Relaxed point defects in Cd4TeS3 (R3m)

Each is one defect in a periodic cell, named by the atoms that it adds and removes. Nearby atoms may have rearranged, and its site needn't be the most stable one. Unless it was free, the lattice is the bulk crystal's, which may come from another functional.

One S vacancy (Cd28S20Te7, charge -2), loosely relaxed in r2SCAN+rVV10:
55
Lattice="-10.6219 -3.6795 0 -8.4975 7.3591 0 -2.1244 -1.2265 -13.9223" pbc="T T T"
Cd -14.773 -1.323 -13.868
Cd -6.33 -1.223 -13.911
Cd -8.528 2.575 -13.895
Cd -12.385 -4.718 -12.985
S -10.608 -1.165 -11.453
S -14.857 -1.572 -11.351
S -6.553 -1.185 -11.395
S -16.884 2.32 -11.429
S -12.797 2.366 -11.409
S -8.712 2.716 -11.379
Cd -10.684 -3.782 -11.04
Cd -4.05 -0.668 -10.716
Cd -16.962 -0.163 -10.733
Cd -12.836 -0.104 -10.731
Cd -8.609 0.234 -10.726
Cd -14.876 3.702 -10.699
Cd -11.06 4.261 -10.723
S -10.634 -3.69 -8.36
S -8.501 0.023 -8.155
S -10.637 3.703 -8.17
S -6.375 3.676 -8.15
S -12.749 -0.023 -8.143
S -4.236 -0.017 -8.149
S -14.851 3.701 -8.11
Cd -8.546 -2.46 -7.457
Cd -12.715 -2.498 -7.401
Cd -14.868 1.23 -7.398
Cd -6.347 1.22 -7.399
Cd -10.632 1.254 -7.415
Cd -8.517 4.951 -7.426
Cd -12.712 4.93 -7.29
S -8.513 -2.459 -4.884
S -8.514 4.942 -4.852
S -12.726 -2.484 -4.824
S -14.864 1.22 -4.833
S -10.61 1.214 -4.845
S -6.363 1.222 -4.834
S -12.689 4.924 -4.728
Cd -8.492 2.479 -4.071
Cd -10.619 -1.224 -3.972
Cd -6.391 -1.241 -4.044
Cd -12.73 2.439 -4.034
Cd -4.227 2.443 -4.022
Cd -16.988 2.451 -4.003
Cd -10.575 6.158 -3.801
Te -8.493 2.479 -1.26
Te -10.572 -1.406 -1.168
Te -6.318 -1.27 -1.232
Te -12.686 2.375 -1.22
Te -4.28 2.513 -1.199
Te -17.14 2.568 -1.208
Te -10.354 6.33 -0.96
Cd -8.497 0.012 -0.059
Cd -14.871 3.572 -0.032
Cd -10.637 3.782 -0.01

One S vacancy (Cd28S20Te7, charge -1, atomic moments summing to 0.5 μB), loosely relaxed in r2SCAN+rVV10:
55
Lattice="-10.6219 -3.6795 0 -8.4975 7.3591 0 -2.1244 -1.2265 -13.9223" pbc="T T T"
Cd -14.785 -1.293 -13.895
Cd -8.516 2.522 -13.916
Cd -21.097 2.534 -12.99
S -10.63 -1.199 -11.457
S -14.835 -1.448 -11.367
S -6.449 -1.193 -11.404
S -16.936 2.362 -11.426
S -12.753 2.448 -11.419
S -8.662 2.613 -11.389
Cd -10.709 -3.773 -10.965
Cd -4.02 -0.41 -10.794
Cd -10.837 4.13 -10.791
Cd -16.98 -0.116 -10.707
Cd -12.79 -0.024 -10.695
Cd -8.568 0.12 -10.702
Cd -14.882 3.698 -10.681
S -10.647 -3.694 -8.328
S -4.201 -0.036 -8.216
S -10.632 3.727 -8.218
S -12.758 0.002 -8.125
S -8.505 0.008 -8.143
S -14.869 3.698 -8.107
S -6.375 3.666 -8.138
Cd -12.719 -2.475 -7.388
Cd -8.556 -2.469 -7.416
Cd -14.889 1.238 -7.354
Cd -6.33 1.194 -7.427
Cd -10.628 1.267 -7.413
Cd -8.509 4.942 -7.402
Cd -12.726 4.92 -7.317
S -6.352 1.213 -4.864
S -12.733 -2.467 -4.818
S -8.519 -2.462 -4.844
S -14.898 1.246 -4.792
S -10.612 1.201 -4.841
S -12.691 4.922 -4.762
S -8.505 4.934 -4.835
Cd -6.379 -1.237 -4.053
Cd -12.731 2.443 -4.053
Cd -8.485 2.461 -4.089
Cd -4.243 2.455 -4.033
Cd -10.622 -1.239 -3.941
Cd -17.018 2.471 -3.93
Cd -10.581 6.158 -3.859
Te -8.497 2.469 -1.277
Te -6.329 -1.271 -1.24
Te -12.695 2.386 -1.237
Te -4.265 2.496 -1.212
Te -10.59 -1.448 -1.099
Te -17.181 2.564 -1.097
Te -10.397 6.297 -1.017
Cd -8.503 0.009 -0.074
Cd -4.223 -0.005 -0.011
Cd -14.865 3.581 -0.036
Cd -10.633 3.761 -0.034

One Te vacancy (Cd28S21Te6, charge +2), relaxed in r2SCAN+rVV10:
55
Lattice="-10.6219 -3.6795 0 -8.4975 7.3591 0 -2.1244 -1.2265 -13.9223" pbc="T T T"
Cd -14.845 -1.023 -13.909
Cd -8.368 2.316 -13.897
Cd -17.147 2.424 -13.902
Cd -12.453 -4.742 -13.752
Cd -6.652 -1.079 -13.742
Cd -12.721 2.164 -13.735
S -10.626 -1.228 -11.473
S -14.856 -1.187 -11.412
S -17.045 2.447 -11.403
S -8.467 2.413 -11.4
S -6.352 -1.247 -11.323
S -12.738 2.48 -11.313
S -10.641 6.12 -11.329
Cd -10.629 -3.636 -10.591
Cd -16.993 0.003 -10.626
Cd -12.717 -0.018 -10.604
Cd -8.531 -0.023 -10.601
Cd -4.248 0.065 -10.621
Cd -14.931 3.64 -10.62
Cd -10.556 3.653 -10.609
S -10.633 -3.676 -8.066
S -12.741 0.026 -8.084
S -8.503 -0.007 -8.082
S -4.242 0.003 -8.088
S -14.896 3.664 -8.094
S -10.614 3.69 -8.078
S -6.352 3.669 -8.1
Cd -12.753 -2.409 -7.383
Cd -8.504 -2.45 -7.353
Cd -10.61 1.239 -7.359
Cd -6.376 1.223 -7.373
Cd -12.78 4.894 -7.409
Cd -8.459 4.893 -7.391
Cd -14.872 1.227 -7.336
S -12.753 -2.425 -4.811
S -8.461 -2.44 -4.805
S -14.869 1.228 -4.784
S -10.624 1.197 -4.811
S -6.395 1.253 -4.822
S -12.761 4.897 -4.828
S -8.467 4.907 -4.814
Cd -10.617 6.141 -4.588
Cd -10.583 -1.249 -4.087
Cd -6.358 -1.173 -4.091
Cd -12.723 2.429 -4.104
Cd -8.534 2.446 -4.092
Cd -16.971 2.495 -4.08
Cd -4.29 2.459 -4.084
Te -10.726 -1.268 -1.258
Te -6.332 -1.251 -1.255
Te -17.106 2.321 -1.25
Te -4.073 2.387 -1.253
Te -8.484 2.533 -1.26
Te -12.762 2.669 -1.268
Cd -8.537 0.003 -0.091

One Te vacancy (Cd28S21Te6, charge -2), relaxed in r2SCAN+rVV10:
55
Lattice="-10.6219 -3.6795 0 -8.4975 7.3591 0 -2.1244 -1.2265 -13.9223" pbc="T T T"
Cd -5.777 -1.69 -13.889
Cd -12.933 3.227 -13.898
S -10.634 6.13 -11.626
S -8.52 2.441 -11.452
S -14.854 -1.25 -11.442
S -10.63 -1.237 -11.409
S -6.381 -1.218 -11.361
S -17.01 2.462 -11.439
S -12.76 2.468 -11.386
Cd -10.724 -3.744 -10.708
Cd -4.171 -0.068 -10.689
Cd -16.993 -0.012 -10.734
Cd -12.755 0.028 -10.687
Cd -8.498 0.005 -10.652
Cd -10.643 3.782 -10.712
Cd -14.881 3.692 -10.612
S -16.937 -0.004 -8.163
S -10.586 -3.658 -8.139
S -12.72 0.041 -8.126
S -8.479 0.02 -8.078
S -4.227 0.019 -8.112
S -10.597 3.703 -8.133
S -14.845 3.695 -8.045
Cd -12.718 -2.419 -7.368
Cd -8.449 4.914 -7.385
Cd -8.483 -2.436 -7.288
Cd -14.845 1.234 -7.297
Cd -10.604 1.266 -7.321
Cd -6.343 1.25 -7.302
Cd -12.696 4.942 -7.28
S -12.695 -2.382 -4.854
S -8.397 4.894 -4.874
S -10.577 1.276 -4.768
S -8.458 -2.436 -4.736
S -14.8 1.24 -4.739
S -6.331 1.25 -4.743
S -12.637 4.983 -4.735
Cd -10.613 -1.168 -3.938
Cd -6.314 -1.227 -3.936
Cd -16.953 2.438 -3.931
Cd -12.693 2.532 -3.948
Cd -8.444 2.516 -3.942
Cd -4.164 2.455 -3.933
Cd -10.459 6.213 -3.738
Cd -9.485 6.723 -1.266
Te -10.634 -1.532 -1.138
Te -6.265 -1.057 -1.107
Te -4.118 2.19 -1.093
Te -17.234 2.353 -1.123
Te -12.74 2.62 -1.118
Te -8.84 2.608 -1.119
Cd -12.652 0.06 -0.079
Cd -6.379 3.446 -0.1
Cd -15.095 3.742 -0.08
Cd -8.613 0.033 -0.032

One Te vacancy (Cd28S21Te6, charge -1, atomic moments summing to 0.5 μB), relaxed in r2SCAN+rVV10:
55
Lattice="-10.6219 -3.6795 0 -8.4975 7.3591 0 -2.1244 -1.2265 -13.9223" pbc="T T T"
S -10.65 6.117 -11.678
S -14.857 -1.235 -11.414
S -10.634 -1.244 -11.397
S -6.342 -1.243 -11.443
S -8.517 2.434 -11.44
S -17.025 2.465 -11.426
S -12.762 2.498 -11.444
Cd -10.748 -3.753 -10.709
Cd -4.163 -0.064 -10.691
Cd -17.003 -0.003 -10.702
Cd -8.469 -0.022 -10.692
Cd -12.75 0.054 -10.692
Cd -10.638 3.782 -10.711
Cd -14.883 3.69 -10.614
S -10.602 -3.666 -8.135
S -12.721 0.026 -8.124
S -8.467 0.007 -8.117
S -4.226 0.017 -8.115
S -14.834 3.699 -8.051
S -10.6 3.702 -8.132
S -6.342 3.693 -8.129
Cd -10.592 1.252 -7.355
Cd -12.721 -2.432 -7.344
Cd -8.483 -2.439 -7.315
Cd -14.843 1.235 -7.311
Cd -6.348 1.25 -7.321
Cd -12.69 4.944 -7.272
Cd -8.475 4.923 -7.345
S -12.698 -2.415 -4.797
S -8.455 -2.432 -4.755
S -10.582 1.27 -4.793
S -6.339 1.255 -4.756
S -8.435 4.92 -4.8
S -14.799 1.239 -4.749
S -12.621 4.99 -4.707
Cd -10.591 -1.16 -3.959
Cd -6.318 -1.214 -3.955
Cd -16.928 2.458 -3.954
Cd -12.69 2.519 -3.957
Cd -8.457 2.494 -3.944
Cd -4.193 2.463 -3.938
Cd -10.463 6.219 -3.77
Te -10.665 -1.501 -1.155
Te -17.237 2.337 -1.151
Te -6.253 -1.07 -1.122
Te -4.121 2.243 -1.106
Te -8.821 2.547 -1.124
Te -12.754 2.625 -1.122
Cd -9.404 6.782 -0.96
Cd -3.669 -0.408 -0.053
Cd -6.396 3.442 -0.072
Cd -15.114 3.738 -0.056
Cd -8.595 -0.017 -0.003
Cd -12.661 0.087 -0.035
Cd -10.769 4.391 -0.05

One Cd vacancy (Cd27S21Te7, charge -2), loosely relaxed in r2SCAN+rVV10:
55
Lattice="-10.6219 -3.6795 0 -8.4975 7.3591 0 -2.1244 -1.2265 -13.9223" pbc="T T T"
S -10.621 6.136 -11.613
S -14.872 -1.233 -11.436
S -10.618 -1.245 -11.435
S -6.356 -1.215 -11.425
S -17.001 2.456 -11.436
S -12.734 2.458 -11.441
S -8.518 2.462 -11.428
Cd -10.717 -3.736 -10.713
Cd -17 0.001 -10.699
Cd -12.743 0.003 -10.702
Cd -8.498 0.003 -10.714
Cd -4.143 -0.044 -10.714
Cd -14.866 3.683 -10.702
Cd -10.628 3.802 -10.71
S -10.618 -3.677 -8.135
S -12.754 -0.006 -8.13
S -8.497 -0.006 -8.141
S -4.247 0.007 -8.133
S -14.866 3.686 -8.13
S -10.618 3.671 -8.129
S -6.382 3.684 -8.129
Cd -10.623 1.219 -7.351
Cd -6.374 1.228 -7.356
Cd -12.739 -2.461 -7.315
Cd -8.503 -2.454 -7.32
Cd -14.878 1.234 -7.345
Cd -12.732 4.918 -7.345
Cd -8.508 4.921 -7.317
S -12.73 -2.462 -4.781
S -8.519 -2.464 -4.786
S -14.879 1.224 -4.801
S -10.62 1.222 -4.805
S -6.378 1.225 -4.81
S -12.749 4.911 -4.8
S -8.501 4.93 -4.783
Cd -6.402 -1.237 -3.993
Cd -4.23 2.44 -3.994
Cd -12.748 2.454 -4.007
Cd -8.503 2.485 -3.998
Cd -10.623 -1.188 -3.832
Cd -16.969 2.437 -3.835
Cd -10.659 6.119 -3.834
Te -6.323 -1.258 -1.189
Te -12.733 2.449 -1.198
Te -8.499 2.401 -1.195
Te -4.281 2.503 -1.19
Te -10.618 -1.596 -1.097
Te -17.335 2.646 -1.1
Te -10.321 6.323 -1.096
Cd -12.596 -0.06 -0.082
Cd -8.596 -0.109 -0.078
Cd -4.126 -0.038 -0.065
Cd -15.005 3.555 -0.075
Cd -10.617 3.837 -0.09
Cd -6.403 3.849 -0.069

One Cd vacancy (Cd27S21Te7, charge -1, atomic moments summing to 0.7 μB), loosely relaxed in r2SCAN+rVV10:
55
Lattice="-10.6219 -3.6795 0 -8.4975 7.3591 0 -2.1244 -1.2265 -13.9223" pbc="T T T"
S -10.618 6.137 -11.622
S -14.86 -1.249 -11.418
S -10.616 -1.248 -11.426
S -6.357 -1.211 -11.421
S -17 2.448 -11.443
S -12.732 2.471 -11.429
S -8.52 2.474 -11.416
Cd -10.716 -3.748 -10.698
Cd -4.137 -0.064 -10.688
Cd -16.99 0 -10.684
Cd -12.738 0.012 -10.691
Cd -8.496 0.007 -10.703
Cd -14.875 3.685 -10.692
Cd -10.63 3.817 -10.683
S -10.62 -3.679 -8.13
S -12.756 0 -8.125
S -8.498 0 -8.138
S -4.245 0 -8.118
S -14.864 3.686 -8.128
S -10.617 3.669 -8.113
S -6.378 3.684 -8.122
Cd -8.5 -2.452 -7.354
Cd -6.372 1.228 -7.364
Cd -12.741 -2.456 -7.333
Cd -14.88 1.239 -7.344
Cd -10.625 1.218 -7.349
Cd -12.731 4.913 -7.344
Cd -8.505 4.92 -7.323
S -12.747 -2.46 -4.787
S -8.503 -2.459 -4.81
S -14.889 1.237 -4.789
S -10.622 1.203 -4.79
S -6.377 1.227 -4.81
S -12.746 4.899 -4.792
S -8.508 4.931 -4.778
Cd -6.389 -1.23 -4.022
Cd -12.748 2.448 -4.015
Cd -8.501 2.482 -4.033
Cd -4.24 2.454 -4.018
Cd -10.618 -1.23 -3.929
Cd -16.985 2.46 -3.888
Cd -10.666 6.125 -3.868
Te -6.276 -1.288 -1.203
Te -12.69 2.388 -1.182
Te -8.545 2.403 -1.201
Te -4.333 2.548 -1.191
Te -10.557 -1.626 -1.13
Te -17.36 2.717 -1.119
Te -10.339 6.381 -1.117
Cd -14.969 3.521 -0.069
Cd -10.636 3.876 -0.051
Cd -12.633 -0.143 -0.03
Cd -8.504 -0.125 -0.042
Cd -4.144 -0.002 -0.041
Cd -6.472 3.859 -0.023

One interstitial S atom (Cd28S22Te7, charge -2), loosely relaxed in r2SCAN+rVV10:
57
Lattice="-10.6219 -3.6795 0 -8.4975 7.3591 0 -2.1244 -1.2265 -13.9223" pbc="T T T"
Cd -10.623 -1.22 -13.896
Cd -12.736 2.64 -13.757
Cd -6.261 -1.307 -13.675
Cd -10.765 6.035 -13.737
S -12.801 4.978 -12.167
S -15.004 -1.438 -11.47
S -16.712 2.422 -11.47
S -8.608 2.713 -11.472
S -10.617 -1.239 -11.384
S -12.32 -4.621 -11.26
S -12.651 1.976 -11.275
S -6.907 -0.981 -11.196
Cd -14.625 3.771 -10.775
Cd -10.806 3.887 -10.772
Cd -4.367 -0.228 -10.742
Cd -16.983 -0.009 -10.734
Cd -10.174 -3.609 -10.614
Cd -12.869 -0.387 -10.626
Cd -8.845 0.381 -10.554
S -4.256 -0.025 -8.169
S -14.884 3.677 -8.193
S -10.653 3.696 -8.183
S -6.341 3.655 -8.177
S -10.514 -3.671 -8.061
S -12.784 -0.057 -8.07
S -8.584 0.097 -8.003
Cd -8.488 4.874 -7.484
Cd -12.719 -2.521 -7.436
Cd -8.431 -2.376 -7.351
Cd -14.876 1.249 -7.38
Cd -6.363 1.216 -7.385
Cd -12.783 4.893 -7.415
Cd -10.734 1.285 -7.316
S -12.731 -2.446 -4.897
S -8.427 4.84 -4.942
S -12.795 4.867 -4.886
S -8.466 -2.437 -4.794
S -14.874 1.216 -4.817
S -10.645 1.231 -4.769
S -6.357 1.22 -4.824
Cd -10.589 6.078 -4.278
Cd -10.63 -1.242 -4.013
Cd -6.343 -1.216 -3.971
Cd -8.488 2.443 -4.001
Cd -4.219 2.432 -4.023
Cd -17.005 2.454 -4.037
Cd -12.769 2.462 -3.973
Te -10.634 6.136 -1.576
Te -10.58 -1.333 -1.199
Te -6.307 -1.175 -1.165
Te -4.222 2.343 -1.207
Te -17.077 2.458 -1.223
Te -12.685 2.491 -1.176
Te -8.569 2.473 -1.194
Cd -12.714 -0.007 -0.063
Cd -6.337 3.639 -0.059
Cd -14.917 3.665 -0.054

One interstitial S atom (Cd28S22Te7, charge -1, atomic moments summing to 0.6 μB), relaxed in r2SCAN+rVV10:
57
Lattice="-10.6219 -3.6795 0 -8.4975 7.3591 0 -2.1244 -1.2265 -13.9223" pbc="T T T"
Cd -10.724 6.013 -13.765
Cd -6.271 -1.312 -13.646
Cd -12.761 2.622 -13.616
S -12.872 4.863 -12.276
S -14.984 -1.43 -11.471
S -16.754 2.431 -11.458
S -8.604 2.698 -11.483
S -10.6 -1.245 -11.414
S -1.799 -0.983 -11.271
S -6.848 -0.973 -11.155
S -12.645 1.959 -11.136
Cd -4.362 -0.235 -10.737
Cd -16.978 -0.013 -10.731
Cd -14.654 3.74 -10.723
Cd -10.808 3.843 -10.731
Cd -10.254 -3.627 -10.624
Cd -12.843 -0.438 -10.574
Cd -8.825 0.37 -10.543
S -4.261 -0.03 -8.163
S -6.334 3.65 -8.179
S -14.889 3.673 -8.159
S -10.644 3.708 -8.154
S -10.526 -3.67 -8.076
S -12.781 -0.073 -8.034
S -8.586 0.091 -8.002
Cd -8.467 4.88 -7.493
Cd -12.728 -2.537 -7.435
Cd -8.443 -2.379 -7.355
Cd -14.873 1.237 -7.372
Cd -6.369 1.214 -7.389
Cd -12.786 4.893 -7.409
Cd -10.732 1.287 -7.332
S -8.412 4.86 -4.95
S -12.735 -2.422 -4.899
S -12.794 4.881 -4.877
S -8.464 -2.43 -4.794
S -14.869 1.23 -4.8
S -10.645 1.241 -4.776
S -6.368 1.232 -4.819
Cd -10.579 6.106 -4.385
Cd -10.621 -1.227 -4.056
Cd -4.232 2.447 -4.06
Cd -8.497 2.462 -4.051
Cd -6.344 -1.205 -3.987
Cd -17.001 2.472 -4.042
Cd -12.758 2.474 -3.997
Te -10.606 6.149 -1.658
Te -10.582 -1.339 -1.223
Te -6.305 -1.132 -1.165
Te -4.156 2.319 -1.223
Te -17.034 2.423 -1.214
Te -12.659 2.551 -1.171
Te -8.624 2.569 -1.212
Cd -12.685 0.03 -0.051
Cd -6.319 3.577 -0.059
Cd -8.519 0.057 0
Cd -14.908 3.701 -0.041

One interstitial Te atom (Cd28S21Te8, charge -2), loosely relaxed in r2SCAN+rVV10:
57
Lattice="-10.6219 -3.6795 0 -8.4975 7.3591 0 -2.1244 -1.2265 -13.9223" pbc="T T T"
Cd -8.345 2.439 -13.871
Cd -16.917 2.493 -13.85
Cd -10.492 -1.277 -13.702
Cd -6.156 -1.611 -13.634
Te -13.628 3.628 -11.934
S -11.137 1.415 -11.722
S -2.373 -1.194 -11.553
S -14.731 -1.213 -11.479
S -8.323 3.011 -11.438
S -10.426 -1.718 -11.255
S -6.831 -0.595 -11.282
S -17.094 2.475 -11.345
Cd -10.93 3.724 -10.766
Cd -12.532 -0.3 -10.666
Cd -4.454 0.032 -10.735
Cd -16.722 0.07 -10.67
Cd -8.972 0.596 -10.676
Cd -10.852 -4.075 -10.628
Cd -15.744 4.41 -10.387
S -4.33 0.025 -8.172
S -10.766 3.731 -8.195
S -10.766 -3.712 -8.068
S -12.871 0.052 -8.15
S -8.677 0.096 -8.117
S -6.413 3.66 -8.13
S -15.105 3.776 -8.004
Cd -8.577 4.848 -7.457
Cd -12.862 -2.392 -7.402
Cd -6.479 1.203 -7.416
Cd -14.99 1.279 -7.375
Cd -10.783 1.31 -7.365
Cd -12.894 4.943 -7.435
Cd -8.745 -2.33 -7.298
S -12.791 -2.356 -4.872
S -6.356 1.204 -4.874
S -12.798 4.917 -4.897
S -8.482 4.863 -4.928
S -8.577 -2.406 -4.771
S -14.932 1.212 -4.827
S -10.685 1.273 -4.827
Cd -10.611 6.182 -4.295
Cd -8.495 2.427 -4.099
Cd -12.828 2.483 -4.061
Cd -10.691 -1.162 -3.983
Cd -6.399 -1.224 -4.017
Cd -17.052 2.471 -4.049
Cd -4.294 2.462 -3.919
Te -10.539 6.048 -1.578
Te -8.257 2.3 -1.347
Te -16.902 2.435 -1.255
Te -12.739 2.425 -1.286
Te -10.49 -1.198 -1.194
Te -6.277 -1.212 -1.211
Te -4.179 2.184 -1.118
Cd -10.414 3.539 -0.223
Cd -8.539 7.282 -0.161
Cd -12.734 -0.04 -0.089

One interstitial Te atom (Cd28S21Te8, charge -1, atomic moments summing to 0.7 μB), loosely relaxed in r2SCAN+rVV10:
57
Lattice="-10.6219 -3.6795 0 -8.4975 7.3591 0 -2.1244 -1.2265 -13.9223" pbc="T T T"
Cd -10.568 -1.234 -13.866
Cd -16.958 2.501 -13.883
Cd -6.212 -1.468 -13.738
Te -13.36 3.824 -11.837
S -11.458 1.538 -11.729
S -14.842 -1.298 -11.462
S -2.197 -1.13 -11.497
S -8.352 2.75 -11.468
S -10.543 -1.546 -11.383
S -17.073 2.409 -11.377
S -6.802 -0.801 -11.311
Cd -4.421 -0.09 -10.739
Cd -8.996 0.399 -10.717
Cd -10.614 3.776 -10.685
Cd -10.706 -3.894 -10.584
Cd -12.706 -0.288 -10.642
Cd -16.821 0.001 -10.628
Cd -15.584 4.152 -10.336
S -4.335 0.003 -8.185
S -8.67 0.079 -8.157
S -10.731 -3.673 -8.053
S -12.873 0.035 -8.13
S -10.719 3.725 -8.146
S -6.432 3.667 -8.105
S -15.078 3.745 -7.921
Cd -12.874 -2.418 -7.403
Cd -6.48 1.193 -7.438
Cd -10.77 1.286 -7.372
Cd -12.86 4.934 -7.415
Cd -8.564 4.896 -7.397
Cd -8.705 -2.317 -7.273
Cd -14.983 1.245 -7.331
S -12.799 -2.363 -4.879
S -6.365 1.204 -4.9
S -12.784 4.923 -4.876
S -8.498 4.904 -4.878
S -8.567 -2.39 -4.752
S -14.921 1.237 -4.792
S -10.691 1.273 -4.837
Cd -8.5 2.437 -4.173
Cd -10.632 6.205 -4.239
Cd -10.701 -1.159 -4.016
Cd -6.385 -1.214 -4.032
Cd -17.045 2.494 -4.048
Cd -12.806 2.498 -4.04
Cd -4.304 2.472 -3.992
Te -10.559 6.084 -1.516
Te -8.295 2.348 -1.413
Te -10.568 -1.22 -1.227
Te -6.3 -1.209 -1.222
Te -4.182 2.253 -1.194
Te -12.755 2.436 -1.241
Te -16.932 2.453 -1.246
Cd -10.447 3.541 -0.22
Cd -12.751 -0.029 -0.061
Cd -8.529 7.303 -0.098
Cd -6.252 3.658 -0.04

S in place of one Cd atom (Cd27S22Te7, charge +2), relaxed in r2SCAN+rVV10:
56
Lattice="-10.6219 -3.6795 0 -8.4975 7.3591 0 -2.1244 -1.2265 -13.9223" pbc="T T T"
Cd -12.74 2.542 -13.862
Cd -10.394 -1.354 -13.833
Cd -14.847 -1.308 -13.816
Cd -6.408 -0.921 -13.796
Cd -16.969 2.38 -13.846
Cd -8.727 2.402 -13.784
S -10.613 -1.268 -11.368
S -17.026 2.436 -11.37
S -12.744 2.478 -11.38
S -10.641 6.14 -11.387
S -14.857 -1.259 -11.345
S -6.38 -1.193 -11.341
S -8.543 2.465 -11.327
Cd -12.731 0.017 -10.656
Cd -14.893 3.685 -10.658
Cd -10.698 -3.735 -10.58
Cd -16.993 -0.018 -10.624
Cd -8.523 0.006 -10.58
Cd -4.192 -0.045 -10.555
Cd -10.653 3.777 -10.572
S -12.741 -0.005 -8.115
S -8.507 0.01 -8.054
S -14.865 3.677 -8.117
S -6.376 3.686 -8.086
S -10.611 -3.674 -8.039
S -4.271 0 -8.025
S -10.634 3.673 -8.04
Cd -12.757 -2.449 -7.385
Cd -8.472 -2.445 -7.395
Cd -14.859 1.228 -7.4
Cd -10.639 1.228 -7.358
Cd -12.759 4.902 -7.351
Cd -8.507 4.903 -7.372
Cd -6.387 1.247 -7.349
S -12.769 -2.441 -4.806
S -8.454 -2.436 -4.817
S -14.855 1.232 -4.83
S -10.623 1.226 -4.788
S -6.375 1.234 -4.788
S -12.743 4.887 -4.786
S -8.501 4.888 -4.794
Cd -10.613 -1.24 -4.28
Cd -16.989 2.462 -4.267
Cd -10.621 6.137 -4.196
Cd -6.34 -1.2 -4.082
Cd -12.747 2.448 -4.059
Cd -8.491 2.443 -4.071
Cd -4.267 2.47 -4.094
Te -10.529 -1.35 -1.312
Te -17.079 2.44 -1.32
Te -10.673 6.283 -1.264
Te -6.132 -1.31 -1.229
Te -8.612 2.308 -1.225
Te -12.691 2.385 -1.201
Te -4.358 2.697 -1.244
S -10.581 -3.665 -0.536

Te in place of one Cd atom (Cd27S21Te8, charge +2), loosely relaxed in r2SCAN+rVV10:
56
Lattice="-10.6219 -3.6795 0 -8.4975 7.3591 0 -2.1244 -1.2265 -13.9223" pbc="T T T"
Cd -10.487 -1.261 -13.863
Cd -16.95 2.419 -13.864
Cd -14.909 -1.228 -13.823
Cd -6.426 -1.076 -13.848
Cd -8.599 2.38 -13.831
Cd -12.731 2.459 -13.835
S -14.864 -1.24 -11.351
S -10.623 -1.248 -11.383
S -6.385 -1.215 -11.371
S -17.021 2.44 -11.381
S -12.749 2.467 -11.359
S -8.523 2.467 -11.359
S -10.643 6.147 -11.181
Cd -10.624 -3.679 -10.556
Cd -16.998 -0.006 -10.617
Cd -12.735 0.007 -10.633
Cd -8.515 0.008 -10.612
Cd -14.894 3.682 -10.643
Cd -10.638 3.693 -10.553
Cd -4.278 0 -10.545
S -12.737 -0.011 -8.103
S -8.502 0.011 -8.086
S -14.869 3.671 -8.112
S -6.376 3.685 -8.089
S -10.604 -3.669 -8.029
S -4.283 0.004 -8.024
S -10.633 3.666 -8.033
Cd -12.762 -2.456 -7.387
Cd -8.465 -2.433 -7.388
Cd -14.857 1.22 -7.399
Cd -10.628 1.219 -7.359
Cd -12.765 4.902 -7.36
Cd -8.503 4.903 -7.381
Cd -6.397 1.25 -7.34
S -12.771 -2.443 -4.818
S -8.456 -2.428 -4.825
S -14.849 1.222 -4.84
S -10.62 1.232 -4.801
S -6.378 1.236 -4.79
S -12.751 4.894 -4.802
S -8.496 4.887 -4.815
Cd -10.617 -1.239 -4.296
Cd -16.986 2.467 -4.306
Cd -10.616 6.137 -4.233
Cd -6.342 -1.196 -4.072
Cd -8.493 2.446 -4.072
Cd -12.747 2.452 -4.082
Cd -4.269 2.468 -4.088
Te -10.601 -1.17 -1.357
Te -16.933 2.376 -1.388
Te -10.712 6.15 -1.313
Te -6.289 -1.282 -1.234
Te -12.701 2.427 -1.233
Te -8.554 2.402 -1.235
Te -4.284 2.556 -1.247
Te -10.564 -3.667 -0.211

Te in place of one Cd atom (Cd27S21Te8, charge +1, atomic moments summing to 0.6 μB), loosely relaxed in r2SCAN+rVV10:
56
Lattice="-10.6219 -3.6795 0 -8.4975 7.3591 0 -2.1244 -1.2265 -13.9223" pbc="T T T"
Cd -10.538 -1.222 -13.85
Cd -14.966 -1.274 -13.764
Cd -6.463 -1.108 -13.797
Cd -16.818 2.438 -13.832
Cd -12.673 2.482 -13.814
Cd -8.53 2.451 -13.805
S -10.631 -1.257 -11.367
S -17.029 2.439 -11.358
S -14.891 -1.25 -11.299
S -6.401 -1.212 -11.324
S -12.756 2.463 -11.335
S -8.539 2.472 -11.33
S -10.68 6.141 -11.339
Cd -10.72 -3.732 -10.612
Cd -17.02 -0.003 -10.588
Cd -12.744 0 -10.647
Cd -8.536 0.011 -10.6
Cd -14.906 3.68 -10.629
Cd -10.656 3.773 -10.577
Cd -4.227 -0.046 -10.541
S -10.609 -3.674 -8.068
S -12.732 -0.03 -8.112
S -8.509 0.006 -8.07
S -14.879 3.662 -8.097
S -6.39 3.686 -8.056
S -4.293 0.005 -8.01
S -10.641 3.678 -8.045
Cd -12.757 -2.476 -7.373
Cd -8.485 -2.445 -7.376
Cd -14.847 1.205 -7.407
Cd -10.639 1.232 -7.376
Cd -12.771 4.901 -7.352
Cd -8.523 4.917 -7.356
Cd -6.406 1.245 -7.313
S -14.818 1.193 -4.861
S -12.752 -2.461 -4.811
S -8.482 -2.445 -4.815
S -6.383 1.232 -4.762
S -10.617 1.267 -4.831
S -12.786 4.882 -4.805
S -8.508 4.908 -4.797
Cd -10.621 -1.202 -4.251
Cd -16.962 2.434 -4.275
Cd -10.655 6.119 -4.154
Cd -4.246 2.449 -4.077
Cd -6.37 -1.213 -4.042
Cd -12.749 2.45 -4.046
Cd -8.499 2.466 -4.046
Te -10.646 -0.959 -1.388
Te -16.651 2.315 -1.438
Te -10.856 6.096 -1.309
Te -6.347 -1.272 -1.204
Te -12.614 2.38 -1.203
Te -8.474 2.469 -1.209
Te -4.279 2.494 -1.233
Te -10.477 -3.654 -0.775
